Relaxed structures: Pm-3m MgAu(100) on Pna21 MgSiN2(100)

6 cells of MgAu(100) on 2 of MgSiN2(100), with [010] along [010]; the film is strained by +1.9% and −0.9% in the plane and −0.6% along its normal. The learned potential PET-MAD placed the film on the substrate, for up to three pairs of terminations. DFT then relaxed up to 6 Å on each side of the interface, with the rest of the substrate held and the rest of the film rigid, and the same atoms of each slab alone.

The interface (24 Au, 52 Mg, 56 N and 28 Si atoms), relaxed in r2SCAN+rVV10:
160
Lattice="0 6.4453 0 -9.9478 0 0 0 0 43.2" pbc="T T F"
N -9.553 5.487 6.629
N -4.579 5.487 6.629
Mg -7.543 5.611 6.676
Mg -2.569 5.611 6.676
N -9.253 2.598 6.976
N -4.279 2.598 6.976
Si -7.636 2.469 7.191
Si -2.662 2.469 7.191
N -6.752 3.856 7.42
N -1.778 3.856 7.42
Mg -4.978 0.757 7.528
Mg -0.004 0.757 7.528
Si -4.991 4.114 7.482
Si -0.017 4.114 7.482
N -7.063 0.973 7.726
N -2.089 0.973 7.726
N -9.584 4.202 9.249
N -4.61 4.202 9.249
Mg -7.463 4.057 9.426
Mg -2.489 4.057 9.426
N -9.252 0.611 9.542
N -4.278 0.611 9.542
Si -7.539 0.785 9.456
Si -2.565 0.785 9.456
N -6.755 5.838 10.071
N -1.781 5.838 10.071
Mg -4.976 2.423 10.229
Mg -0.002 2.423 10.229
Si -5.024 5.625 10.165
Si -0.05 5.625 10.165
N -7.082 2.216 10.361
N -2.108 2.216 10.361
N -9.565 5.444 11.856
N -4.591 5.444 11.856
Mg -7.463 5.654 11.988
Mg -2.489 5.654 11.988
Si -7.525 2.414 12.06
Si -2.551 2.414 12.06
N -9.254 2.606 12.172
N -4.28 2.606 12.172
N -6.767 3.839 12.687
N -1.793 3.839 12.687
Si -5.038 4.031 12.799
Si -0.065 4.031 12.799
Mg -4.976 0.792 12.871
Mg -0.003 0.792 12.871
N -7.078 1.001 13.003
N -2.104 1.001 13.003
N -9.565 4.224 14.487
N -4.591 4.224 14.487
Mg -7.463 4.014 14.619
Mg -2.489 4.014 14.619
Si -7.525 0.809 14.69
Si -2.551 0.809 14.69
N -9.254 0.616 14.803
N -4.28 0.616 14.803
N -6.767 5.829 15.317
N -1.793 5.829 15.317
Si -5.038 5.637 15.43
Si -0.065 5.637 15.43
Mg -4.976 2.431 15.501
Mg -0.003 2.431 15.501
N -7.078 2.221 15.633
N -2.104 2.221 15.633
N -9.565 5.444 17.117
N -4.591 5.444 17.117
Mg -7.463 5.654 17.249
Mg -2.489 5.654 17.249
Si -7.525 2.414 17.32
Si -2.551 2.414 17.32
N -9.254 2.606 17.433
N -4.28 2.606 17.433
N -6.767 3.839 17.947
N -1.793 3.839 17.947
Mg -4.976 0.792 18.131
Mg -0.003 0.792 18.131
Si -5.038 4.031 18.06
Si -0.065 4.031 18.06
N -7.078 1.001 18.263
N -2.104 1.001 18.263
N -9.573 4.222 19.747
N -4.58 4.218 19.743
Si -7.517 0.799 19.948
Mg -7.47 3.995 19.865
Mg -2.482 4.014 19.888
Si -2.553 0.806 19.964
N -9.251 0.627 20.064
N -4.283 0.616 20.062
N -6.766 5.806 20.564
N -1.797 5.827 20.598
Si -5.035 5.63 20.67
Si -0.067 5.645 20.681
Mg -4.921 2.439 20.798
Mg -0.03 2.428 20.788
N -7.04 2.213 20.872
N -2.13 2.223 20.921
N -9.546 5.449 22.349
N -4.59 5.433 22.361
Mg -7.461 5.542 22.493
Si -7.508 2.341 22.551
Mg -2.457 5.636 22.583
Si -2.479 2.326 22.666
N -9.216 2.648 22.698
N -4.234 2.56 22.791
N -6.744 3.732 23.282
N -1.736 3.779 23.313
Si -0.023 4.08 23.317
Mg -5.129 0.789 23.363
Si -5.018 4.048 23.368
Mg -9.731 0.794 23.475
N -7.236 0.899 23.487
N -1.926 0.966 23.595
Mg -7.597 3.089 25.202
Mg -1.531 2.913 25.299
Mg -1.744 0.001 25.414
Mg -7.484 0.059 25.378
Au -9.564 4.83 25.747
Mg -4.522 3.01 25.787
Mg -4.589 5.887 25.909
Au -9.546 1.339 26.635
Au -6.132 1.414 27.193
Au -6.446 4.536 27.224
Au -2.71 4.531 27.203
Au -3.015 1.379 27.291
Mg -8.044 2.886 28.581
Mg -1.092 2.897 28.594
Mg -8.024 6.204 28.574
Mg -1.091 6.185 28.57
Mg -4.586 3.043 28.845
Mg -4.594 6.113 28.844
Au -9.548 1.313 30.328
Au -6.29 1.332 30.278
Au -2.862 1.324 30.285
Au -9.535 4.55 30.33
Au -6.384 4.551 30.29
Au -2.759 4.554 30.259
Mg -7.889 2.936 31.934
Mg -4.573 2.936 31.934
Mg -1.257 2.936 31.934
Mg -7.889 6.159 31.934
Mg -4.573 6.159 31.934
Mg -1.257 6.159 31.934
Au -9.547 1.326 33.528
Au -6.231 1.326 33.528
Au -2.915 1.326 33.528
Au -9.547 4.549 33.528
Au -6.231 4.549 33.528
Au -2.915 4.549 33.528
Mg -7.892 2.935 35.229
Mg -4.575 2.935 35.229
Mg -1.26 2.935 35.229
Mg -7.892 6.158 35.229
Mg -4.575 6.158 35.229
Mg -1.26 6.158 35.229
Au -9.55 1.323 36.677
Au -6.234 1.323 36.677
Au -2.918 1.323 36.677
Au -9.55 4.546 36.677
Au -6.234 4.546 36.677
Au -2.918 4.546 36.677

The strained slab of Pm-3m MgAu(100) alone (24 Au and 24 Mg atoms), relaxed in r2SCAN+rVV10:
48
Lattice="0 6.4453 0 -9.9478 0 0 0 0 25.6" pbc="T T F"
Mg -7.872 2.873 7.172
Mg -4.556 2.873 7.172
Mg -1.24 2.873 7.172
Mg -7.872 6.096 7.172
Mg -4.556 6.096 7.172
Mg -1.24 6.096 7.172
Au -9.53 1.262 8.655
Au -6.214 1.262 8.655
Au -2.898 1.262 8.655
Au -9.53 4.485 8.655
Au -6.214 4.485 8.655
Au -2.898 4.485 8.655
Mg -7.872 2.873 10.344
Mg -4.556 2.873 10.344
Mg -1.24 2.873 10.344
Mg -7.872 6.096 10.344
Mg -4.556 6.096 10.344
Mg -1.24 6.096 10.344
Au -9.529 1.261 11.986
Au -6.214 1.261 11.986
Au -2.898 1.261 11.986
Au -9.529 4.484 11.986
Au -6.214 4.484 11.986
Au -2.898 4.484 11.986
Mg -7.871 2.873 13.609
Mg -4.555 2.873 13.609
Mg -1.239 2.873 13.609
Mg -7.871 6.095 13.609
Mg -4.555 6.095 13.609
Mg -1.239 6.095 13.609
Au -9.529 1.262 15.202
Au -6.213 1.262 15.202
Au -2.897 1.262 15.202
Au -9.529 4.485 15.202
Au -6.213 4.485 15.202
Au -2.897 4.485 15.202
Mg -7.874 2.871 16.903
Mg -4.558 2.871 16.903
Mg -1.242 2.871 16.903
Mg -7.874 6.094 16.903
Mg -4.558 6.094 16.903
Mg -1.242 6.094 16.903
Au -9.532 1.259 18.351
Au -6.216 1.259 18.351
Au -2.9 1.259 18.351
Au -9.532 4.482 18.351
Au -6.216 4.482 18.351
Au -2.9 4.482 18.351

The interface (24 Au, 52 Mg, 56 N and 28 Si atoms), relaxed in r2SCAN+rVV10:
160
Lattice="0 6.4453 0 -9.9478 0 0 0 0 43.2" pbc="T T F"
N -9.553 5.487 6.592
N -4.579 5.487 6.592
Mg -7.543 5.611 6.639
Mg -2.569 5.611 6.639
N -9.253 2.598 6.939
N -4.279 2.598 6.939
Si -7.636 2.469 7.153
Si -2.662 2.469 7.153
N -6.752 3.856 7.383
N -1.778 3.856 7.383
Si -4.991 4.114 7.445
Si -0.017 4.114 7.445
Mg -4.978 0.757 7.49
Mg -0.004 0.757 7.49
N -7.063 0.973 7.689
N -2.089 0.973 7.689
N -9.584 4.202 9.212
N -4.61 4.202 9.212
Si -7.539 0.785 9.418
Si -2.565 0.785 9.418
Mg -7.463 4.057 9.389
Mg -2.489 4.057 9.389
N -9.252 0.611 9.505
N -4.278 0.611 9.505
N -6.755 5.838 10.033
N -1.781 5.838 10.033
Si -5.024 5.625 10.127
Si -0.05 5.625 10.127
Mg -4.976 2.423 10.191
Mg -0.002 2.423 10.191
N -7.082 2.216 10.323
N -2.108 2.216 10.323
N -9.565 5.444 11.819
N -4.591 5.444 11.819
Si -7.525 2.414 12.022
Si -2.551 2.414 12.022
Mg -7.463 5.654 11.951
Mg -2.489 5.654 11.951
N -9.254 2.606 12.135
N -4.28 2.606 12.135
N -6.767 3.839 12.649
N -1.793 3.839 12.649
Mg -4.976 0.792 12.833
Mg -0.003 0.792 12.833
Si -5.038 4.031 12.762
Si -0.065 4.031 12.762
N -7.078 1.001 12.965
N -2.104 1.001 12.965
N -9.565 4.224 14.449
N -4.591 4.224 14.449
Mg -7.463 4.014 14.581
Mg -2.489 4.014 14.581
Si -7.525 0.809 14.652
Si -2.551 0.809 14.652
N -9.254 0.616 14.765
N -4.28 0.616 14.765
N -6.767 5.829 15.279
N -1.793 5.829 15.279
Si -5.038 5.637 15.392
Si -0.065 5.637 15.392
Mg -4.976 2.431 15.464
Mg -0.003 2.431 15.464
N -7.078 2.221 15.595
N -2.104 2.221 15.595
N -9.565 5.444 17.08
N -4.591 5.444 17.08
Mg -7.463 5.654 17.212
Mg -2.489 5.654 17.212
Si -7.525 2.414 17.283
Si -2.551 2.414 17.283
N -9.254 2.606 17.396
N -4.28 2.606 17.396
N -6.767 3.839 17.91
N -1.793 3.839 17.91
Si -5.038 4.031 18.023
Si -0.065 4.031 18.023
Mg -4.976 0.792 18.094
Mg -0.003 0.792 18.094
N -7.078 1.001 18.226
N -2.104 1.001 18.226
N -9.571 4.225 19.709
N -4.591 4.226 19.713
Mg -7.462 4.01 19.845
Mg -2.496 4.029 19.843
Si -7.519 0.804 19.911
Si -2.554 0.818 19.928
N -9.252 0.613 20.015
N -4.281 0.615 20.033
N -6.765 5.824 20.536
Si -0.074 5.644 20.635
N -1.799 5.836 20.557
Mg -4.958 2.43 20.729
Mg -0.034 2.414 20.681
Si -5.042 5.638 20.651
N -7.062 2.217 20.83
N -2.128 2.248 20.868
N -9.547 5.448 22.318
N -4.586 5.44 22.357
Si -7.526 2.384 22.522
Mg -7.468 5.622 22.486
Mg -2.488 5.644 22.541
Si -2.517 2.391 22.6
N -9.257 2.584 22.586
N -4.256 2.596 22.696
N -6.78 3.821 23.099
N -1.733 3.842 23.202
Si -5.09 4.006 23.223
Si -0.018 4.013 23.176
Mg -9.883 0.786 23.375
Mg -5.051 0.791 23.369
N -7.144 0.949 23.396
N -2.006 0.964 23.411
Au -8.478 4.229 25.22
Au -7.883 0.917 25.436
Au -1.916 0.956 25.542
Au -1.841 4.137 25.504
Au -4.86 4.285 25.64
Au -4.912 0.834 25.971
Mg -9.88 2.513 26.735
Mg -9.918 5.806 26.794
Mg -6.602 2.668 27.043
Mg -6.691 5.66 27.142
Mg -3.324 2.606 27.189
Mg -3.196 5.717 27.254
Au -8.312 0.976 28.486
Au -1.511 0.99 28.51
Au -8.385 4.12 28.638
Au -1.437 4.106 28.592
Au -4.965 4.189 28.769
Au -4.996 0.923 28.855
Mg -9.916 2.507 30.3
Mg -6.667 2.558 30.298
Mg -3.238 2.554 30.29
Mg -9.921 5.805 30.251
Mg -6.691 5.762 30.312
Mg -3.22 5.769 30.304
Au -8.269 0.935 31.938
Au -4.953 0.935 31.938
Au -1.637 0.935 31.938
Au -8.269 4.158 31.938
Au -4.953 4.158 31.938
Au -1.637 4.158 31.938
Mg -9.928 2.548 33.527
Mg -6.612 2.548 33.527
Mg -3.296 2.548 33.527
Mg -9.928 5.771 33.527
Mg -6.612 5.771 33.527
Mg -3.296 5.771 33.527
Au -8.27 0.936 35.215
Au -4.954 0.936 35.215
Au -1.638 0.936 35.215
Au -8.27 4.158 35.215
Au -4.954 4.158 35.215
Au -1.638 4.158 35.215
Mg -9.931 2.548 36.674
Mg -6.615 2.548 36.674
Mg -3.299 2.548 36.674
Mg -9.931 5.77 36.674
Mg -6.615 5.77 36.674
Mg -3.299 5.77 36.674

The strained slab of Pm-3m MgAu(100) alone (24 Au and 24 Mg atoms), relaxed in r2SCAN+rVV10:
48
Lattice="0 6.4453 0 -9.9478 0 0 0 0 25.6" pbc="T T F"
Au -8.028 0.996 7.199
Au -4.972 0.987 7.234
Au -1.917 0.994 7.198
Au -8.028 4.094 7.199
Au -4.972 4.102 7.234
Au -1.917 4.096 7.198
Mg -9.946 5.767 8.367
Mg 0.001 2.544 8.473
Mg -6.572 2.545 8.848
Mg -3.37 2.544 8.847
Mg -6.572 5.767 8.751
Mg -3.372 5.767 8.75
Au -8.392 0.908 10.32
Au -1.55 0.908 10.322
Au -8.393 4.179 10.321
Au -1.551 4.179 10.322
Au -4.971 0.911 10.498
Au -4.971 4.175 10.498
Mg -9.945 2.543 11.978
Mg -6.691 2.542 11.983
Mg -3.251 2.542 11.983
Mg -9.945 5.765 12.005
Mg -6.694 5.765 11.985
Mg -3.248 5.765 11.986
Au -8.286 0.93 13.631
Au -4.97 0.93 13.631
Au -1.654 0.93 13.631
Au -8.286 4.152 13.631
Au -4.97 4.152 13.631
Au -1.654 4.152 13.631
Mg -9.945 2.543 15.22
Mg -6.629 2.543 15.22
Mg -3.313 2.543 15.22
Mg -9.945 5.765 15.22
Mg -6.629 5.765 15.22
Mg -3.313 5.765 15.22
Au -8.287 0.93 16.907
Au -4.971 0.93 16.907
Au -1.655 0.93 16.907
Au -8.287 4.153 16.907
Au -4.971 4.153 16.907
Au -1.655 4.153 16.907
Mg -6.632 2.542 18.366
Mg -3.316 2.542 18.366
Mg 0 2.542 18.366
Mg -6.632 5.765 18.366
Mg -3.316 5.765 18.366
Mg 0 5.765 18.366
